Relaxed crystal structures

Ba15PbCu32O32 (I-4m2), relaxed in HSE06:
{"group": "I-4m2", "cell": {"a": 11.517, "c": 20.033}, "sites": [["Ba", "2a", 0, 0, 0], ["Ba", "4f", 0, 0.5, 0.0001], ["Ba", "8h", 0.2488, 0.7488, 0.25], ["Ba", "8i", 0.2468, 0, 0.624], ["Ba", "8i", 0.2506, 0, 0.1254], ["Pb", "2b", 0, 0, 0.5], ["Cu", "8i", 0.1252, 0, 0.8126], ["Cu", "8i", 0.1255, 0, 0.3155], ["Cu", "8i", 0.3745, 0, 0.3126], ["Cu", "8i", 0.3752, 0, 0.8129], ["Cu", "16j", 0.125, 0.2468, 0.5623], ["Cu", "16j", 0.125, 0.2502, 0.0624], ["O", "4e", 0, 0, 0.1309], ["O", "4e", 0, 0, 0.3727], ["O", "4f", 0, 0.5, 0.1302], ["O", "4f", 0, 0.5, 0.6311], ["O", "8i", 0.2457, 0, 0.4943], ["O", "8i", 0.2481, 0, 0.257], ["O", "8i", 0.2502, 0, 0.7559], ["O", "8i", 0.2504, 0, 0.9944], ["O", "16j", 0.25, 0.25, 0.119]]}

Ba16Cu31InO32 (C2/m), relaxed in HSE06:
{"group": "C2/m", "cell": {"a": 23.121, "b": 11.548, "c": 11.643, "beta": 119.52}, "sites": [["Ba", "4i", 0.187, 0, 0.3149], ["Ba", "4i", 0.1876, 0, 0.812], ["Ba", "4i", 0.3073, 0, 0.1816], ["Ba", "4i", 0.3113, 0, 0.6861], ["Ba", "8j", 0.063, 0.2514, 0.1857], ["Ba", "8j", 0.0645, 0.2468, 0.6958], ["Cu", "2a", 0, 0, 0], ["Cu", "2b", 0, 0.5, 0], ["Cu", "2c", 0, 0, 0.5], ["Cu", "4e", 0.25, 0.25, 0], ["Cu", "4f", 0.25, 0.25, 0.5], ["Cu", "4i", 0.0012, 0, 0.2504], ["Cu", "4i", 0.492, 0, 0.22], ["Cu", "8j", 0.1223, 0.1256, 0.9981], ["Cu", "8j", 0.1226, 0.1256, 0.4985], ["Cu", "8j", 0.1236, 0.3761, 0.503], ["Cu", "8j", 0.1258, 0.3764, 0.0052], ["Cu", "8j", 0.249, 0.2506, 0.2496], ["In", "2d", 0, 0.5, 0.5], ["O", "4i", 0.0551, 0, 0.6806], ["O", "4i", 0.0567, 0, 0.1797], ["O", "4i", 0.1774, 0, 0.049], ["O", "4i", 0.1788, 0, 0.5516], ["O", "4i", 0.3162, 0, 0.93], ["O", "4i", 0.3194, 0, 0.4398], ["O", "4i", 0.4288, 0, 0.2682], ["O", "4i", 0.4411, 0, 0.8214], ["O", "8j", 0.0669, 0.252, 0.4459], ["O", "8j", 0.0677, 0.2525, 0.9459], ["O", "8j", 0.1938, 0.2485, 0.3211], ["O", "8j", 0.1951, 0.2472, 0.8203]]}

Ba16Cu32O31Se (Imm2), relaxed in HSE06:
{"group": "Imm2", "cell": {"a": 11.59, "b": 11.656, "c": 20.19}, "sites": [["Ba", "2a", 0, 0, 0], ["Ba", "2a", 0, 0, 0.4975], ["Ba", "2b", 0, 0.5, 0.0008], ["Ba", "2b", 0, 0.5, 0.4854], ["Ba", "4c", 0.2443, 0, 0.8743], ["Ba", "4c", 0.2521, 0, 0.38], ["Ba", "4d", 0, 0.2311, 0.623], ["Ba", "4d", 0, 0.2489, 0.1241], ["Ba", "8e", 0.2472, 0.2504, 0.2507], ["Cu", "4c", 0.1136, 0, 0.1908], ["Cu", "4c", 0.1265, 0, 0.691], ["Cu", "4c", 0.3516, 0, 0.2067], ["Cu", "4c", 0.3766, 0, 0.6873], ["Cu", "4d", 0, 0.1237, 0.3142], ["Cu", "4d", 0, 0.1249, 0.8116], ["Cu", "4d", 0, 0.3735, 0.3076], ["Cu", "4d", 0, 0.3755, 0.8114], ["Cu", "8e", 0.1244, 0.2494, 0.9377], ["Cu", "8e", 0.1256, 0.2494, 0.4363], ["Cu", "8e", 0.2474, 0.3758, 0.5623], ["Cu", "8e", 0.2492, 0.3742, 0.0648], ["O", "2a", 0, 0, 0.1277], ["O", "2a", 0, 0, 0.3715], ["O", "2a", 0, 0, 0.6357], ["O", "2a", 0, 0, 0.8675], ["O", "2b", 0, 0.5, 0.1301], ["O", "2b", 0, 0.5, 0.3611], ["O", "2b", 0, 0.5, 0.8678], ["O", "4c", 0.2215, 0, 0.2567], ["O", "4c", 0.2487, 0, 0.5103], ["O", "4c", 0.2531, 0, 0.0057], ["O", "4c", 0.2536, 0, 0.7448], ["O", "4d", 0, 0.2454, 0.2551], ["O", "4d", 0, 0.246, 0.4916], ["O", "4d", 0, 0.2495, 0.7563], ["O", "4d", 0, 0.2518, 0.9939], ["O", "8e", 0.2484, 0.2469, 0.8813], ["O", "8e", 0.2488, 0.2481, 0.1192], ["Se", "2b", 0, 0.5, 0.6382]]}

Ba15Cu32GeO32 (I-4m2), relaxed in r2SCAN:
{"group": "I-4m2", "cell": {"a": 11.429, "c": 19.912}, "sites": [["Ba", "2a", 0, 0, 0], ["Ba", "4f", 0, 0.5, 0.0018], ["Ba", "8h", 0.2525, 0.7525, 0.25], ["Ba", "8i", 0.2472, 0, 0.3779], ["Ba", "8i", 0.2499, 0, 0.8724], ["Cu", "8i", 0.1258, 0, 0.6741], ["Cu", "8i", 0.1266, 0, 0.1869], ["Cu", "8i", 0.3708, 0, 0.6866], ["Cu", "8i", 0.3756, 0, 0.1866], ["Cu", "16j", 0.125, 0.2447, 0.4374], ["Cu", "16j", 0.1249, 0.25, 0.9389], ["Ge", "2b", 0, 0, 0.5], ["O", "4e", 0, 0, 0.1313], ["O", "4e", 0, 0, 0.3849], ["O", "4f", 0, 0.5, 0.1329], ["O", "4f", 0, 0.5, 0.6291], ["O", "8i", 0.2387, 0, 0.5063], ["O", "8i", 0.24, 0, 0.7388], ["O", "8i", 0.2513, 0, 0.0039], ["O", "8i", 0.251, 0, 0.2442], ["O", "16j", 0.2485, 0.2488, 0.1187]]}

NaBa16Cu31O32 (C2/m), relaxed in r2SCAN:
{"group": "C2/m", "cell": {"a": 23.091, "b": 11.402, "c": 11.521, "beta": 119.28}, "sites": [["Na", "2a", 0, 0, 0], ["Ba", "4i", 0.1898, 0, 0.8146], ["Ba", "4i", 0.1906, 0, 0.3176], ["Ba", "4i", 0.3133, 0, 0.688], ["Ba", "4i", 0.3144, 0, 0.1874], ["Ba", "8j", 0.0628, 0.2475, 0.6875], ["Ba", "8j", 0.064, 0.2491, 0.195], ["Cu", "2b", 0, 0.5, 0], ["Cu", "2c", 0, 0, 0.5], ["Cu", "2d", 0, 0.5, 0.5], ["Cu", "4e", 0.25, 0.25, 0], ["Cu", "4f", 0.25, 0.25, 0.5], ["Cu", "4i", 0.0072, 0, 0.2726], ["Cu", "4i", 0.4994, 0, 0.2488], ["Cu", "8j", 0.1213, 0.3728, 0.9996], ["Cu", "8j", 0.1227, 0.3747, 0.4996], ["Cu", "8j", 0.1254, 0.1237, 0.5039], ["Cu", "8j", 0.1281, 0.1246, 0.0054], ["Cu", "8j", 0.2495, 0.2498, 0.75], ["O", "4i", 0.0576, 0, 0.6795], ["O", "4i", 0.0661, 0, 0.2127], ["O", "4i", 0.1833, 0, 0.5631], ["O", "4i", 0.1846, 0, 0.0572], ["O", "4i", 0.3215, 0, 0.4476], ["O", "4i", 0.3232, 0, 0.949], ["O", "4i", 0.4443, 0, 0.32], ["O", "4i", 0.4442, 0, 0.8198], ["O", "8j", 0.0674, 0.2428, 0.9511], ["O", "8j", 0.0676, 0.2479, 0.4471], ["O", "8j", 0.1938, 0.2502, 0.8206], ["O", "8j", 0.1947, 0.2515, 0.3201]]}

TlBa16Cu31O32 (C2/m), relaxed in HSE06:
{"group": "C2/m", "cell": {"a": 23.122, "b": 11.514, "c": 11.676, "beta": 119.42}, "sites": [["Tl", "2a", 0, 0, 0], ["Ba", "4i", 0.1894, 0, 0.8143], ["Ba", "4i", 0.1943, 0, 0.319], ["Ba", "4i", 0.3128, 0, 0.6881], ["Ba", "4i", 0.3138, 0, 0.1836], ["Ba", "8j", 0.0632, 0.2477, 0.6847], ["Ba", "8j", 0.0648, 0.2516, 0.1976], ["Cu", "2b", 0, 0.5, 0], ["Cu", "2c", 0, 0, 0.5], ["Cu", "2d", 0, 0.5, 0.5], ["Cu", "4e", 0.25, 0.25, 0], ["Cu", "4f", 0.25, 0.25, 0.5], ["Cu", "4i", 0.0098, 0, 0.2853], ["Cu", "4i", 0.4988, 0, 0.2494], ["Cu", "8j", 0.1214, 0.3733, 0.9986], ["Cu", "8j", 0.1216, 0.3742, 0.4972], ["Cu", "8j", 0.1251, 0.124, 0.0048], ["Cu", "8j", 0.1263, 0.1231, 0.5068], ["Cu", "8j", 0.2489, 0.2495, 0.7496], ["O", "4i", 0.0588, 0, 0.6784], ["O", "4i", 0.0757, 0, 0.2453], ["O", "4i", 0.1821, 0, 0.0593], ["O", "4i", 0.1847, 0, 0.5742], ["O", "4i", 0.3228, 0, 0.9516], ["O", "4i", 0.3236, 0, 0.455], ["O", "4i", 0.4437, 0, 0.3208], ["O", "4i", 0.4451, 0, 0.8199], ["O", "8j", 0.0665, 0.2452, 0.9499], ["O", "8j", 0.0673, 0.2467, 0.4473], ["O", "8j", 0.1939, 0.2518, 0.8218], ["O", "8j", 0.1955, 0.2526, 0.3207]]}

Ba15Cu32SnO32 (I-4m2), relaxed in HSE06:
{"group": "I-4m2", "cell": {"a": 11.521, "c": 19.984}, "sites": [["Ba", "2a", 0, 0, 0], ["Ba", "4f", 0, 0.5, 0.0005], ["Ba", "8h", 0.2517, 0.7517, 0.25], ["Ba", "8i", 0.2476, 0, 0.3766], ["Ba", "8i", 0.2503, 0, 0.874], ["Cu", "8i", 0.1254, 0, 0.1875], ["Cu", "8i", 0.125, 0, 0.6813], ["Cu", "8i", 0.3733, 0, 0.6873], ["Cu", "8i", 0.3753, 0, 0.187], ["Cu", "16j", 0.1253, 0.2466, 0.4377], ["Cu", "16j", 0.1248, 0.2501, 0.938], ["Sn", "2b", 0, 0, 0.5], ["O", "4e", 0, 0, 0.1311], ["O", "4e", 0, 0, 0.3772], ["O", "4f", 0, 0.5, 0.1318], ["O", "4f", 0, 0.5, 0.63], ["O", "8i", 0.2453, 0, 0.7417], ["O", "8i", 0.2465, 0, 0.5058], ["O", "8i", 0.2502, 0, 0.005], ["O", "8i", 0.2504, 0, 0.2442], ["O", "16j", 0.2495, 0.25, 0.881]]}

Ba16Cu32O31S (Imm2), relaxed in HSE06:
{"group": "Imm2", "cell": {"a": 11.581, "b": 11.628, "c": 20.16}, "sites": [["Ba", "2a", 0, 0, 0], ["Ba", "2a", 0, 0, 0.4985], ["Ba", "2b", 0, 0.5, 0.0007], ["Ba", "2b", 0, 0.5, 0.4883], ["Ba", "4c", 0.2455, 0, 0.8744], ["Ba", "4c", 0.2513, 0, 0.379], ["Ba", "4d", 0, 0.2357, 0.6238], ["Ba", "4d", 0, 0.2492, 0.1244], ["Ba", "8e", 0.2478, 0.2501, 0.2507], ["Cu", "4c", 0.1159, 0, 0.1903], ["Cu", "4c", 0.1261, 0, 0.6899], ["Cu", "4c", 0.3567, 0, 0.2018], ["Cu", "4c", 0.3761, 0, 0.6874], ["Cu", "4d", 0, 0.1238, 0.3138], ["Cu", "4d", 0, 0.1251, 0.8119], ["Cu", "4d", 0, 0.3738, 0.3086], ["Cu", "4d", 0, 0.3754, 0.8121], ["Cu", "8e", 0.1245, 0.2496, 0.9377], ["Cu", "8e", 0.1255, 0.2495, 0.4367], ["Cu", "8e", 0.2481, 0.3757, 0.5623], ["Cu", "8e", 0.2494, 0.3743, 0.0645], ["O", "2a", 0, 0, 0.1284], ["O", "2a", 0, 0, 0.3711], ["O", "2a", 0, 0, 0.6342], ["O", "2a", 0, 0, 0.8678], ["O", "2b", 0, 0.5, 0.1305], ["O", "2b", 0, 0.5, 0.3628], ["O", "2b", 0, 0.5, 0.8685], ["O", "4c", 0.2282, 0, 0.2539], ["O", "4c", 0.249, 0, 0.5096], ["O", "4c", 0.2524, 0, 0.0057], ["O", "4c", 0.2524, 0, 0.7445], ["O", "4d", 0, 0.2462, 0.2553], ["O", "4d", 0, 0.2472, 0.4923], ["O", "4d", 0, 0.25, 0.7564], ["O", "4d", 0, 0.2513, 0.9939], ["O", "8e", 0.2491, 0.2483, 0.1193], ["O", "8e", 0.2489, 0.2478, 0.8813], ["S", "2b", 0, 0.5, 0.6376]]}

Ba15SrCu32O32 (I-4m2), relaxed in HSE06:
{"group": "I-4m2", "cell": {"a": 11.529, "c": 20.007}, "sites": [["Ba", "2a", 0, 0, 0], ["Ba", "4f", 0, 0.5, 0.0006], ["Ba", "8h", 0.2509, 0.7509, 0.25], ["Ba", "8i", 0.2484, 0, 0.3757], ["Ba", "8i", 0.2502, 0, 0.8742], ["Sr", "2b", 0, 0, 0.5], ["Cu", "8i", 0.1244, 0, 0.6835], ["Cu", "8i", 0.1254, 0, 0.1872], ["Cu", "8i", 0.3736, 0, 0.687], ["Cu", "8i", 0.3752, 0, 0.1867], ["Cu", "16j", 0.1249, 0.246, 0.4379], ["Cu", "16j", 0.1251, 0.2501, 0.9378], ["O", "4e", 0, 0, 0.1308], ["O", "4e", 0, 0, 0.3744], ["O", "4f", 0, 0.5, 0.1312], ["O", "4f", 0, 0.5, 0.6298], ["O", "8i", 0.2368, 0, 0.5055], ["O", "8i", 0.2469, 0, 0.7423], ["O", "8i", 0.2505, 0, 0.2438], ["O", "8i", 0.2518, 0, 0.0055], ["O", "16j", 0.2481, 0.2501, 0.1188]]}

LiBa16Cu31O32 (C2/m), relaxed in HSE06:
{"group": "C2/m", "cell": {"a": 23.093, "b": 11.528, "c": 11.562, "beta": 119.8}, "sites": [["Li", "2a", 0, 0, 0], ["Ba", "4i", 0.1861, 0, 0.3124], ["Ba", "4i", 0.1881, 0, 0.813], ["Ba", "4i", 0.313, 0, 0.1877], ["Ba", "4i", 0.3126, 0, 0.6866], ["Ba", "8j", 0.0624, 0.2489, 0.6872], ["Ba", "8j", 0.0629, 0.2493, 0.19], ["Cu", "2b", 0, 0.5, 0], ["Cu", "2c", 0, 0, 0.5], ["Cu", "2d", 0, 0.5, 0.5], ["Cu", "4e", 0.25, 0.25, 0], ["Cu", "4f", 0.25, 0.25, 0.5], ["Cu", "4i", 0.0019, 0, 0.2517], ["Cu", "4i", 0.4999, 0, 0.2496], ["Cu", "8j", 0.124, 0.374, 0.0007], ["Cu", "8j", 0.125, 0.1249, 0.5014], ["Cu", "8j", 0.1251, 0.3751, 0.501], ["Cu", "8j", 0.1262, 0.1249, 0.0018], ["Cu", "8j", 0.2498, 0.25, 0.7499], ["O", "4i", 0.0562, 0, 0.1792], ["O", "4i", 0.0558, 0, 0.6815], ["O", "4i", 0.1825, 0, 0.0553], ["O", "4i", 0.1817, 0, 0.5577], ["O", "4i", 0.3183, 0, 0.4439], ["O", "4i", 0.3199, 0, 0.9458], ["O", "4i", 0.4438, 0, 0.3188], ["O", "4i", 0.4436, 0, 0.8189], ["O", "8j", 0.0681, 0.2473, 0.9483], ["O", "8j", 0.0684, 0.2501, 0.446], ["O", "8j", 0.1934, 0.2497, 0.819], ["O", "8j", 0.1938, 0.2503, 0.319]]}
